Relaxed structures from a DFT study of these cases:
- an O vacancy with added NH near the interface of amorphous Al2O3 on amorphous InGaZnO4
- an O vacancy near the interface of amorphous Al2O3 on amorphous InGaZnO4

They can include metastable forms and reference structures, such as a clean host or a free molecule. Learned potentials proposed many of the starting structures, and made any amorphous part.

A periodic cell (Al52Ga20HIn20NO157Zn20), relaxed in HSE06:
271
Lattice="11 0 0 0 11 0 0 0 25.6374" pbc="T T T"
O 7.577 9.472 0.222
O 0.262 9.916 0.228
Ga 8.3 3.759 0.31
In 2.583 3.961 0.493
O 5.699 7.203 0.648
Zn 6.92 0.234 0.667
Zn 3.531 0.554 0.676
In 9.406 9.077 1.05
Ga 5.685 5.319 1.077
O 8.986 5.329 1.084
In 3.577 7.529 1.058
O 1.391 7.719 1.113
O 5.833 3.222 1.179
In 10.957 6.141 1.162
O 3.833 5.408 1.285
O 3.052 2.219 1.64
O 9.076 2.686 1.617
Zn 10.986 2.889 1.624
O 3.338 9.814 1.582
O 0.387 0.958 1.728
Zn 1.459 9.649 1.822
O 0.917 4.473 2.192
O 5.819 0.286 2.336
O 9.656 7.537 2.522
O 8.804 10.566 2.482
Ga 5.816 2.107 2.575
O 6.378 5.568 2.862
Zn 8.442 5.8 2.938
Ga 10.369 0.29 3.086
O 4.294 7.704 3.069
Ga 2.849 2.023 3.438
Zn 8.854 2.858 3.525
O 0.409 9.722 3.489
In 4.274 9.878 3.463
O 1.066 6.715 3.702
O 7.167 2.053 3.825
O 4.604 2.664 3.884
Zn 4.998 4.674 3.988
Ga 1.353 4.871 3.971
Ga 10.748 7.974 3.953
O 2.907 0.346 4.122
In 7.381 10.906 4.135
O 9.301 4.551 4.267
Zn 2.885 7.114 4.26
In 6.014 7.33 4.289
O 1.647 3.004 4.372
O 6.027 9.385 4.411
O 10.117 1.453 4.486
O 3.212 5.18 4.567
O 7.893 6.905 5.01
Zn 1.614 10.178 5.029
O 2.972 8.827 5.125
Ga 5.703 2.401 5.51
O 6.169 4.204 5.533
O 8.75 10.07 5.503
Zn 0.128 2.956 5.676
O 10.626 8.112 5.745
O 6.567 0.87 5.94
O 0.856 4.91 5.886
In 8.24 5.011 5.957
O 5.055 6.837 6.122
In 2.787 4.033 6.375
In 9.772 0.536 6.49
O 4.135 2.32 6.586
In 8.654 8.232 6.575
Zn 0.277 6.54 6.721
O 0.824 10.737 6.722
In 3.867 8.295 6.931
O 9.731 2.595 7.037
Zn 2.739 0.937 7.116
O 1.491 2.534 7.188
O 4.151 10.39 7.296
Zn 5.629 5.395 7.387
O 9.39 6.308 7.368
O 1.733 7.694 7.607
In 6.368 10.817 7.672
O 7.431 4.432 7.787
O 7.056 8.813 7.808
Ga 0.819 9.306 7.913
O 3.986 4.493 8.003
O 8.437 0.418 8.15
In 8.089 2.556 8.508
Ga 4.413 2.716 8.557
O 10.131 9.055 8.637
O 6.083 1.888 8.651
In 0.247 3.014 8.816
Zn 8.562 5.506 9.012
O 4.197 8.326 9.026
O 3.335 1.165 9.115
Ga 3.886 10.22 9.188
O 5.909 6.108 9.279
O 1.974 9.766 9.346
O 10.968 1.088 9.548
O 9.443 3.788 9.631
Zn 2.253 7.597 9.576
In 6.293 8.134 9.641
O 5.699 10.38 9.787
O 1.678 3.886 10.01
In 9.366 10.923 9.983
Zn 1.668 0.506 10.144
Ga 9.984 7.899 10.133
O 8.324 7.053 10.219
O 4.519 3.43 10.37
Ga 4.694 5.289 10.373
O 0.482 6.918 10.38
Zn 6.139 1.241 10.553
O 8.091 1.499 10.588
O 3.212 6.427 10.766
Ga 2.872 3.012 11.191
O 9.743 9.365 11.296
In 1.203 5.321 11.588
O 2.184 1.406 11.721
In 9.196 2.84 11.736
O 3.381 9.359 11.858
O 5.438 5.932 12.029
Zn 7.536 6.259 11.963
Ga 4.22 7.514 11.986
O 5.891 8.479 11.95
O 5.258 1.208 12.237
O 10.951 3.691 12.239
O 8.112 4.509 12.393
Zn 4.995 10.324 12.402
O 2.853 4.261 12.505
O 10.137 1.093 12.795
Ga 0.959 1.264 13.074
Ga 9.796 8.921 13.09
O 8.296 7.742 13.206
Ga 2.291 9.117 13.348
Zn 4.356 4.893 13.448
O 0.551 8.274 13.411
O 3.274 7.358 13.527
O 0.619 5.604 13.63
Ga 5.938 2.029 13.695
O 7.789 2.174 13.786
Ga 6.686 8.425 13.757
O 1.531 10.745 13.942
O 5.877 3.828 14.004
Al 0.071 3.992 14.021
Al 7.754 4.05 14.058
O 6.236 10.169 14.071
O 1.044 2.553 14.329
Al 0.669 6.973 14.632
O 9.487 9.929 14.571
In 9.305 1.06 14.789
O 9.461 3.83 14.815
O 7.459 5.572 15.041
O 3.101 9.22 15.13
O 5.759 7.602 15.238
Al 3.64 7.498 15.341
O 5.321 1.445 15.382
O 4.137 5.697 15.362
O 10.212 7.23 15.566
O 1.976 6.764 15.749
Al 1.939 10.426 15.687
Al 6.177 10.921 15.665
O 3.085 3.403 15.86
Al 5.834 5.689 15.852
Al 8.665 6.47 16.023
Al 9.832 8.958 16.014
Al 1.416 2.523 16.086
O 0.681 4.263 16.126
Al 2.455 5.044 16.106
O 7.824 0.268 16.214
O 2.246 0.994 16.323
O 10.548 1.869 16.426
Al 4.604 2.753 16.432
O 8.208 8.221 16.357
O 0.445 9.654 16.398
Al 9.846 3.576 16.64
O 5.763 4.091 16.763
O 5.52 9.749 16.792
Al 6.524 8.226 16.906
O 8.105 2.776 17.137
O 8.943 5.138 17.162
O 3.959 7.656 17.299
O 6.663 6.388 17.411
Al 7.317 4.289 17.588
Al 7.906 1.143 17.742
O 2.708 10.146 17.7
Al 4.179 9.305 17.84
O 4.288 1.923 17.946
O 2.52 5.215 17.875
O 1.539 2.571 18.075
Al 0.963 9.565 18.112
Al 2.626 1.044 18.154
Al 2.738 6.874 18.35
O 10.323 3.499 18.49
Al 1.14 4.306 18.629
O 1.369 7.93 18.585
O 10.188 9.077 18.624
O 6.495 0.572 18.657
O 9.323 0.82 18.744
Al 10.895 1.79 18.653
O 6.774 8.566 18.68
O 0.857 0.2 18.843
O 0.095 5.737 18.903
Al 7.208 6.902 19.135
Al 9.448 5.011 19.253
Al 10.683 7.419 19.302
N 7.546 4.413 19.413
O 8.915 6.794 19.36
Al 5.088 1.493 19.495
H 7.73 3.435 19.631
O 4.557 9.326 19.618
Al 9.48 10.319 19.669
Al 6.381 9.994 19.785
O 3.323 0.85 19.895
O 3.481 6.735 19.955
O 1.877 4.259 20.345
O 5.984 6.377 20.293
O 0.456 1.924 20.458
O 5.883 2.756 20.543
O 7.988 10.201 20.515
Al 0.974 0.206 20.728
Al 4.863 7.752 20.73
Al 6.15 4.617 20.794
O 5.549 0.307 20.883
O 2.043 9.746 20.852
O 9.824 4.684 20.986
O 0.094 7.461 21.026
Al 3.746 10.425 20.959
Al 2.952 5.48 21.064
O 10.433 10.399 21.101
O 6.233 8.745 21.43
Al 1.31 3.014 21.477
O 4.379 4.598 21.66
Al 6.566 1.634 21.847
Al 0.079 5.771 21.841
Al 1.647 8.176 21.775
O 3.638 8.286 21.988
Al 7.586 9.616 22.131
O 8.232 2.349 22.25
O 1.847 6.31 22.161
O 7.168 4.867 22.333
Al 8.85 4.221 22.399
O 1 0.471 22.54
O 2.706 2.45 22.488
O 0.512 4.005 22.666
O 3.857 10.93 22.767
Al 4.15 3.365 22.915
Al 10.601 10.252 22.878
O 6.969 0.095 23.005
O 9.052 9.081 22.99
O 9.791 5.94 23.105
O 5.594 2.37 23.163
Al 2.467 0.861 23.306
O 0.754 8.862 23.275
O 5.031 6.475 23.606
Al 4.146 7.937 23.623
Al 6.571 5.773 23.731
Al 5.336 10.846 23.745
Al 9.282 7.469 23.762
Al 8.699 1.744 23.865
O 9.985 0.542 24.177
O 9.314 3.549 24.188
O 7.585 7.172 24.197
O 5.365 9.14 24.244
Al 0.101 3.939 24.335
O 4.057 3.484 24.684
O 2.828 8.068 24.754
O 2.135 0.548 24.964
Al 5.703 2.641 25.037
Al 1.039 8.403 25.008
O 6.691 4.629 25.124
O 5.191 0.808 25.242
O 7.502 1.967 25.179
O 0.998 5.135 25.236
O 10.266 7.669 25.229
Al 6.556 8.227 25.19
O 0.558 2.573 25.339
Al 0.427 0.748 25.494
